Relaxed structures: amorphous Ga52Sn29Si19 oxide

A learned potential made each cell by melting and quenching, and DFT then relaxed it at 0 K.

A cell of the glass, with its volume free (Ga20O66Si7Sn11), relaxed in r2SCAN+rVV10:
104
Lattice="10.9305 0 0 0 10.9305 0 0 0 10.9305" pbc="T T T"
O 2.133 0.956 0.236
O 6.842 1.215 0.442
O 10.801 8.284 0.362
O 0.843 5.567 0.488
Ga 10.303 4.365 0.571
O 2.72 3.486 0.704
O 5.895 6.381 0.65
O 7.548 8.669 0.826
O 9.834 2.63 0.946
Ga 9.3 9.261 0.886
O 9.589 0.128 1.07
O 4.343 1.451 1.16
Si 5.846 0.877 1.623
Ga 0.014 6.867 1.677
O 9.541 5.625 1.751
O 3.293 5.655 1.806
Ga 3.185 7.501 1.877
Ga 6.532 7.516 1.868
Sn 2.537 0.575 2.142
O 3.086 9.502 2.137
O 5.727 10.274 2.131
Sn 10.506 1.39 2.388
O 9.684 8.361 2.506
Ga 2.432 4.109 2.608
O 1.381 2.234 2.735
O 7.739 3.735 2.667
O 1.427 7.533 2.673
O 0.779 10.686 2.793
O 6.231 1.645 2.989
O 4.922 7.734 2.956
Ga 8.528 5.24 3.3
O 7.135 6.504 3.307
O 0.973 4.89 3.447
Si 7.557 2.388 3.486
O 8.963 1.51 3.583
Ga 1.358 9.129 3.576
Sn 4.607 9.677 3.656
O 3.62 3.474 3.827
O 3.651 0.582 3.872
Si 9.447 8.281 4.088
O 9.624 6.682 4.397
Ga 5.7 6.223 4.51
O 2.922 8.895 4.601
O 8.13 9.005 4.599
O 9.475 4.237 4.757
O 10.769 9.044 4.762
O 6.022 4.493 4.98
O 7.288 2.489 5.101
Sn 0.14 5.415 5.101
Sn 3.438 2.161 5.203
O 5.626 9.76 5.393
O 4.122 6.317 5.555
Ga 8.858 2.965 5.916
O 1.917 1.04 6.056
O 0.994 6.916 6.071
O 6.56 6.947 6.083
Ga 7.263 8.624 6.136
Si 6.183 3.501 6.232
Sn 2.856 7.659 6.165
O 5.178 2.051 6.316
Ga 10.91 8.814 6.618
O 10.044 1.85 6.702
O 2.811 3.384 6.798
O 7.601 0.553 6.862
O 0.25 4.394 6.915
O 1.767 9.142 6.92
Sn 5.701 0.065 7.003
O 9.216 8.117 7.03
Sn 0.986 2.539 7.091
O 7.574 3.513 7.203
O 5.249 4.431 7.418
Ga 5.351 6.35 7.367
O 6.577 9.243 7.767
O 10.722 10.307 7.78
O 8.982 5.627 7.857
O 3.851 7.456 7.918
O 3.993 10.622 7.865
Sn 1.987 10.82 7.993
Sn 9.114 0.5 8.102
Si 9.342 7.099 8.321
Ga 3.74 3.888 8.459
Ga 0.439 5.186 8.64
O 0.109 7.072 8.703
O 1.179 1.542 8.751
Ga 8.389 4.061 8.858
O 6.192 6.749 9.022
O 2.172 4.858 9.08
O 8.763 2.107 9.25
O 3.859 2.324 9.457
Ga 3.815 8.547 9.458
O 2.156 9.472 9.5
O 8.654 7.687 9.617
O 10.13 4.301 9.666
Sn 7.012 8.799 9.726
O 8.387 10.42 9.741
O 4.478 4.985 9.952
Ga 1.117 8.052 10.041
O 7.148 4.478 10.104
Si 5.99 5.586 10.206
O 5.201 9.234 10.323
O 2.789 7.371 10.755
Ga 8.576 1.308 10.916
Si 3.268 2.113 10.921
Ga 2.789 5.305 10.905

A cell of the glass, with its volume free (Ga18O61Si7Sn10), relaxed in r2SCAN+rVV10:
96
Lattice="10.6838 0 0 0 10.6838 0 0 0 10.6838" pbc="T T T"
O 2.107 10.578 0.013
O 4.815 5.735 0.145
O 9.123 8.677 0.052
O 1.78 5.083 0.258
O 7.743 0.407 0.518
O 10.102 0.202 0.645
O 3.406 3.146 0.597
O 9.06 3.103 0.623
Ga 10.222 7.236 0.573
O 1.23 7.905 0.553
Si 6.15 5.023 0.785
Si 4.763 2.295 0.942
O 5.953 3.412 0.915
Ga 2.591 6.657 0.999
Si 8.672 9.93 1.22
O 0.924 2.459 1.349
Ga 1.057 0.617 1.363
O 7.291 8.917 1.707
O 9.406 6.563 2.029
Sn 2.196 3.953 2.06
Ga 10.033 3.143 2.187
O 6.473 5.751 2.18
Ga 7.651 7.099 2.244
O 4.56 1.643 2.397
O 3.034 5.738 2.499
O 0.36 4.647 2.702
O 9.203 9.967 2.854
O 1.36 0.161 3.084
O 0.994 7.874 3.14
O 5.071 8.668 3.604
O 9.421 2.528 3.713
Sn 6.866 9.488 3.685
O 2.168 2.802 3.798
Sn 0.01 6.325 3.841
O 6.906 0.798 3.902
O 7.814 7.735 3.937
Ga 5.409 1.971 3.956
Sn 0.245 9.451 4.128
O 6.025 3.635 4.239
Ga 2.352 0.943 4.499
Ga 8.588 1.243 4.597
O 9.149 5.451 4.766
Ga 4.997 7.625 5.05
O 4.117 1.322 5.175
O 1.265 5.434 5.229
O 2.029 9.848 5.214
O 10.005 0.178 5.324
Ga 1.358 3.51 5.315
O 10.14 7.943 5.274
O 4.25 5.969 5.433
Sn 5.999 4.865 5.726
Ga 8.348 7.777 5.755
O 7.214 9.393 5.787
O 6.567 6.802 5.935
O 1.561 1.659 6.174
Si 9.342 4.741 6.195
O 10.372 3.459 6.267
O 2.945 3.843 6.318
O 8.331 1.694 6.418
O 4.583 8.835 6.449
O 7.802 4.372 6.599
Sn 2.662 5.771 6.707
Ga 2.778 9.199 6.718
Sn 10.299 1.367 7
Sn 3.89 2.245 6.987
O 5.583 3.372 7.101
O 9.748 5.907 7.267
O 2.276 7.557 7.267
Sn 6.283 8.709 7.542
Ga 7.362 2.78 7.579
O 8.194 8.026 7.73
O 4.705 0.704 7.914
O 1.297 5.238 8.279
O 2.14 10.026 8.268
O 9.299 0.031 8.432
Si 0.052 6.259 8.484
O 3.77 5.32 8.554
O 5.612 7.146 8.562
O 8.854 3.191 8.733
O 2.892 2.538 8.761
O 0.212 7.897 8.753
O 0.317 1.774 8.889
Ga 9.287 8.948 8.856
O 6.955 1.658 9.003
Si 5.711 0.631 9.213
Ga 1.967 0.986 9.205
O 6.241 9.793 9.175
Si 4.481 6.52 9.441
Ga 2.542 4.203 9.538
Ga 1.93 8.816 9.723
O 9.984 5.876 9.916
Sn 8.995 1.443 9.994
Ga 8.785 4.448 10.076
O 3.374 7.582 10.091
O 7.293 5.365 10.38
O 4.918 1.112 10.535

A cell of the glass, with its volume free (Ga20O66Si7Sn11), relaxed in r2SCAN+rVV10:
104
Lattice="10.9036 0 0 0 10.9036 0 0 0 10.9036" pbc="T T T"
O 1.921 2.652 0.115
Ga 1.096 6.465 0.117
O 8.088 8.681 0.127
O 8.714 0.328 0.233
Ga 4.486 5.612 0.33
O 6.359 1.124 0.408
Ga 6.94 10.185 0.511
O 4.645 3.723 0.76
O 10.759 9.668 0.801
O 10.698 4.247 0.875
Sn 7.012 7.212 0.96
O 8.001 3.128 1.125
O 2.711 5.561 1.095
Ga 8.861 4.861 1.304
O 2.442 10.59 1.362
Ga 5.464 2.251 1.456
Ga 9.855 0.042 1.701
Sn 2.852 3.566 1.747
Sn 1.559 8.854 1.724
O 0.613 7.034 1.835
O 6.174 8.968 1.757
O 5.675 5.917 1.897
O 3.797 1.746 2.131
O 10.295 1.797 2.127
O 3.354 7.969 2.154
Si 10.795 3.351 2.297
O 8.259 6.371 2.343
Si 3.049 0.372 2.671
O 8.404 0.16 2.94
Sn 8.225 2.262 3.012
O 6.234 2.864 3.027
O 1.307 3.554 2.954
O 9.475 4.007 3.01
Ga 3.01 6.381 3.095
Ga 4.867 8.685 3.162
O 3.738 4.607 3.338
Ga 5.572 4.644 3.252
O 0.739 9.261 3.523
O 4.08 10.336 3.52
O 1.908 0.826 3.71
O 9.039 8.449 4.096
O 4.298 7.213 4.309
O 6.495 8.462 4.275
Sn 7.874 6.775 4.351
Sn 0.009 7.633 4.353
O 6.816 4.958 4.578
O 1.794 6.666 4.558
Sn 7.72 10.014 4.606
O 6.352 0.567 4.767
O 9.819 5.952 4.842
O 8.497 2.319 4.909
Ga 2.66 0.271 5.256
O 3.919 1.472 5.616
Ga 7.337 3.467 5.686
Si 5.42 1.083 5.989
Sn 3.173 7.458 5.965
O 2.541 9.404 5.965
Ga 10.074 4.726 6.241
O 7.61 6.924 6.261
O 10.826 8.225 6.339
O 0.292 3.283 6.369
O 8.468 10.372 6.371
O 1.126 0.64 6.509
O 5.995 2.578 6.612
Ga 0.865 9.723 6.801
O 8.501 4.02 6.949
O 4.782 6.754 6.851
O 5.406 10.858 7.148
Si 0.342 1.936 7.234
Si 6.346 6.866 7.234
O 3.472 3.948 7.283
O 1.916 6.594 7.373
O 9.843 1.27 7.685
Si 8.783 0.029 7.832
O 9.996 5.753 7.842
O 6.511 5.404 8.02
Ga 0.195 7.245 8.044
O 6.649 8.068 8.248
Sn 5.157 3.733 8.308
Ga 2.659 5.191 8.331
O 1.057 9.031 8.485
O 1.172 2.284 8.646
O 3.609 8.483 8.562
O 7.541 0.774 8.697
O 9.465 9.767 8.692
Sn 8.345 4.863 8.808
Ga 5.602 0.447 8.857
O 4.469 1.929 9.172
Ga 5.241 8.355 9.311
O 6.89 3.399 9.38
Si 2.41 9.161 9.396
O 4.132 5.102 9.48
Ga 2.672 1.602 9.639
O 9.538 3.3 9.601
O 1.269 5.143 9.623
O 2.667 10.725 9.577
O 10.59 7.297 9.905
Ga 0.468 3.515 10.058
O 5.628 9.99 10.06
Sn 8.038 2.029 10.303
Ga 9.76 8.918 10.274
O 5.432 7.11 10.634
O 8.143 5.723 10.691
O 2.108 8.187 10.685

A cell of the glass, with its volume free (Ga18O63Si7Sn11), relaxed in r2SCAN+rVV10:
99
Lattice="10.8296 0 0 0 10.8296 0 0 0 10.8296" pbc="T T T"
O 2.339 2.261 0.004
O 4.659 1.261 0.089
Si 6.055 4.332 0.268
O 6.32 10.177 0.426
O 6.93 2.834 0.522
O 8.102 8.181 0.536
Sn 2.667 8.86 0.484
Sn 8.617 6.195 0.59
O 0.956 5.473 1.099
Ga 3.211 1.105 1.206
Si 0.11 4.066 1.235
O 4.436 8.607 1.391
O 9.4 4.507 1.693
O 5.651 5.024 1.673
Si 5.48 9.767 1.749
O 9.317 1.531 1.839
Ga 8.265 2.993 1.809
O 2.39 10.389 1.896
O 1.91 7.909 2.074
O 0.969 3.23 2.306
O 4.886 0.247 2.46
O 8.068 6.674 2.547
Ga 8.239 8.562 2.488
O 3.518 2.321 2.703
O 9.541 9.81 2.718
Ga 1.661 6.248 2.811
O 6.518 9.193 2.87
O 2.96 4.954 2.964
Si 9.684 0.56 3.072
Si 2.399 3.457 3.057
O 7.162 3.495 3.204
Sn 6.455 5.468 3.414
Ga 2.587 9.023 3.48
Ga 4.617 1.286 3.922
O 0.138 6.266 3.876
O 0.168 0.994 3.957
O 5.247 6.988 4.053
O 8.467 0.852 4.192
O 9.464 3.487 4.363
O 2.531 7.147 4.486
O 1.953 3.152 4.565
Ga 5.88 8.602 4.612
O 1.1 9.297 4.552
Ga 7.766 2.587 4.696
O 5.179 4.614 4.831
O 4.125 9.509 4.759
O 6.115 1.495 4.912
Ga 9.63 5.375 4.94
O 7.87 8.744 4.879
O 7.7 5.692 5.079
Ga 0.159 2.911 5.177
Ga 3.834 5.962 5.157
O 3.414 0.978 5.34
Ga 0.713 7.593 5.264
Ga 0.809 0.095 5.54
Ga 8.454 10.376 5.497
O 9.828 7.066 5.921
O 10.781 4.54 6.226
O 2.744 4.801 6.306
Si 3.716 10.225 6.285
O 10.1 10.216 6.335
O 0.983 1.821 6.403
Sn 2.915 2.752 6.373
O 7.448 3.131 6.465
O 6.145 8.335 6.5
Sn 6.189 4.732 6.637
Sn 8.05 7.439 6.63
O 2.129 10.281 6.791
O 4.842 3.138 6.946
O 7.845 0.4 6.996
Sn 6.174 1.532 7.011
O 4.72 6.27 6.997
O 1.314 7.287 7.091
O 4.943 10.809 7.135
Ga 1.249 5.416 7.195
O 3.721 8.646 7.261
Si 5.061 7.769 7.594
O 7.326 5.948 7.71
O 8.406 8.732 8.159
O 2.748 2.345 8.334
Sn 1.825 8.887 8.338
Sn 9.517 10.694 8.292
O 10.285 1.642 8.636
O 5.945 1.934 8.921
O 1.27 4.696 8.902
O 0.121 9.565 9.038
O 5.621 8.04 9.093
Sn 0.986 2.569 9.371
Ga 4.123 2.488 9.627
O 8.012 0.056 9.7
O 2.853 9.964 9.726
Sn 7.234 9.004 9.776
O 2.05 7.449 9.917
Ga 0.864 6.052 10.127
O 9.956 6.505 10.072
O 4.788 4.118 10.152
Ga 6.528 1.137 10.468
O 7.22 5.265 10.456
O 10.596 3.386 10.686

A cell of the glass, with its volume free (Ga20O64Si7Sn10), relaxed in r2SCAN+rVV10:
101
Lattice="10.7977 0 0 0 10.7977 0 0 0 10.7977" pbc="T T T"
O 3.411 0.948 0.017
O 8.049 3.502 0.006
O 0.177 3.387 0.305
O 1.177 6.901 0.262
Ga 0.277 5.291 0.535
O 4.506 9.51 0.463
O 5.913 1.726 0.775
Si 5.083 8.022 0.801
O 8.965 0.954 0.869
O 1.511 9.567 0.993
Ga 9.3 2.731 1.079
O 6.661 7.929 1.197
Sn 10.694 0.049 1.285
O 2.955 3.401 1.333
O 8.28 5.876 1.437
O 9.788 8.982 1.541
Ga 0.641 8.057 1.626
Sn 3.004 10.64 1.725
O 1.415 1.19 1.985
O 4.188 7.752 2.141
Ga 1.222 3.044 2.2
O 0.869 4.959 2.228
Si 7.355 6.88 2.298
Ga 6.081 0.977 2.409
O 10.107 2.858 2.715
Ga 3.71 4.004 2.853
O 6.035 6.117 2.919
O 4.281 0.717 2.988
Ga 8.656 9.441 3.029
O 6.984 10.264 2.963
O 5.307 3.479 3.309
O 0.918 7.466 3.306
O 10.083 10.735 3.288
Si 4.636 6.794 3.37
O 3.411 5.722 3.495
O 8.163 7.683 3.462
O 2.472 9.648 3.636
O 2.218 3.427 3.86
Ga 1.371 5.711 3.89
O 6.824 1.716 4.046
O 7.76 4.205 4.001
Ga 9.431 3.624 4.242
Si 6.482 3.312 4.36
O 10.727 4.775 4.813
O 4.855 7.552 4.759
Ga 6.816 0.02 4.912
Ga 1.542 8.363 4.898
Sn 3.492 10.788 4.93
O 8.488 9.978 5.117
Sn 10.477 0.336 5.187
O 1.593 1.027 5.157
O 5.234 10.067 5.33
O 9.42 2.124 5.382
Ga 2.368 2.669 5.535
O 1.543 6.59 5.602
O 10.782 9.138 5.649
O 6.095 3.467 5.95
O 3.926 1.741 6.032
O 6.412 6.054 6.23
Si 5.577 7.405 6.206
O 2.69 9.337 6.21
Sn 8.946 8.446 6.37
O 2.047 4.088 6.586
O 6.787 8.471 6.649
Sn 0.178 5.256 6.747
O 6.818 0.772 6.773
O 8.927 4.508 6.785
Ga 5.493 2.075 7.097
O 10.425 0.709 7.186
Ga 7.101 4.772 7.25
O 4.38 7.577 7.275
Sn 9.112 2.496 7.366
O 10 7.039 7.352
Si 3.355 8.794 7.617
Ga 6.641 10.019 7.826
O 8.518 9.557 7.962
O 7.214 3.098 8.137
O 10.771 3.33 8.106
Ga 2.781 4.6 8.187
O 4.412 9.937 8.191
O 4.481 5.148 8.335
O 1.304 5.722 8.408
O 2.17 8.426 8.62
Sn 9.966 10.596 8.885
O 5.061 1.941 8.966
O 8.764 1.396 9.051
O 6.857 5.665 9.187
Sn 0.52 7.398 9.159
O 2.55 3.216 9.391
Ga 0.838 2.55 9.537
O 6.533 10.668 9.58
Si 5.262 5.508 9.709
Ga 4.657 0.005 9.826
O 10.371 8.951 9.81
Sn 6.998 1.926 9.903
O 0.489 0.798 10.047
O 9.883 5.829 9.992
O 4.828 6.933 10.405
Ga 8.171 5.359 10.481
Ga 3.953 2.785 10.648
O 5.127 4.264 10.714

A cell of the glass, with its volume free (Ga18O63Si7Sn11), relaxed in r2SCAN+rVV10:
99
Lattice="10.7013 0 0 0 10.7013 0 0 0 10.7013" pbc="T T T"
O 5.831 5.336 0.075
O 8.598 10.557 0.218
O 2.022 1.967 0.256
O 3.528 9.86 0.354
Sn 7.505 6.666 0.533
Sn 3.799 1.145 0.828
O 0.02 3.418 0.817
Si 9.244 4.075 0.946
O 3.634 6.998 0.909
O 6.124 8.107 0.93
O 7.877 3.211 0.968
Sn 2.109 8.354 1.009
O 4.745 2.959 1.302
O 9.09 7.643 1.515
Ga 9.279 9.517 1.535
O 0.466 9.421 1.649
Ga 2.517 5.384 1.699
O 1.116 6.633 1.699
Ga 1.193 2.356 2
Ga 6.155 9.534 2.048
Ga 5.169 6.777 2.14
O 5.101 0.289 2.227
O 9.295 4.873 2.394
O 6.908 6.064 2.403
O 2.358 3.739 2.511
O 2.566 0.91 2.567
Ga 10.187 6.558 2.569
O 10.556 1.081 2.672
O 7.834 9.825 2.809
O 4.032 5.545 2.918
Ga 4.37 3.714 2.975
O 2.5 8.736 3.014
Ga 1.227 10.404 3.056
O 5.124 8.339 3.334
Ga 7.696 4.664 3.436
O 6.107 3.74 3.745
Ga 4.514 0.684 3.949
O 8.477 2.887 4.05
Si 3.694 8.532 4.11
O 3.949 2.392 4.274
O 0.722 2.97 4.252
O 10.43 6.117 4.348
O 6.253 0.644 4.62
Sn 9.988 1.598 4.597
O 9.039 8.147 4.652
Ga 6.866 2.347 4.76
O 0.777 10.544 4.832
Sn 7.727 9.69 4.866
O 3.655 9.999 4.865
O 8.005 5.63 5.099
Ga 2.359 2.611 5.168
O 3.39 7.412 5.222
Ga 0.128 4.44 5.453
Si 9.273 6.756 5.534
O 8.743 0.485 5.594
O 1.926 4.316 5.943
O 6.422 9.041 6.164
O 9.959 2.886 6.314
O 6.589 3.288 6.416
Sn 2.105 10.189 6.359
O 2.327 1.384 6.502
O 4.118 3.639 6.603
Ga 7.025 5.126 6.606
O 10.216 5.754 6.601
O 5.96 6.546 7.032
O 8.636 7.343 7.031
Sn 4.092 7.249 7.069
O 0.863 8.925 7.247
Si 2.788 4.252 7.336
Si 5.299 2.884 7.428
O 5.301 1.296 7.467
O 3.521 9.18 7.488
O 3.05 5.753 7.868
Sn 7.101 8.37 7.915
O 8.084 4.607 8.024
Sn 9.191 2.772 8.154
O 8.061 10.225 8.338
O 2.303 3.236 8.426
Sn 9.462 5.924 8.572
Ga 6.391 0.58 8.786
O 5.276 3.755 8.812
Si 0.696 8.415 8.77
O 10.073 1.161 8.925
O 10.484 4.064 8.974
O 0.353 6.879 9.037
O 5.779 9.532 9.005
O 7.492 2.168 9.076
O 4.556 7.344 9.078
O 7.927 7.284 9.395
Ga 3.999 9.109 9.391
Si 9.262 10.556 9.427
O 10.28 9.305 9.508
O 2.055 8.517 9.682
Ga 1.38 3.498 9.964
Ga 4.124 5.794 9.98
O 5.425 1.267 10.294
Sn 6.208 3.194 10.531
O 2.627 4.854 10.59
O 8.961 5.338 10.631
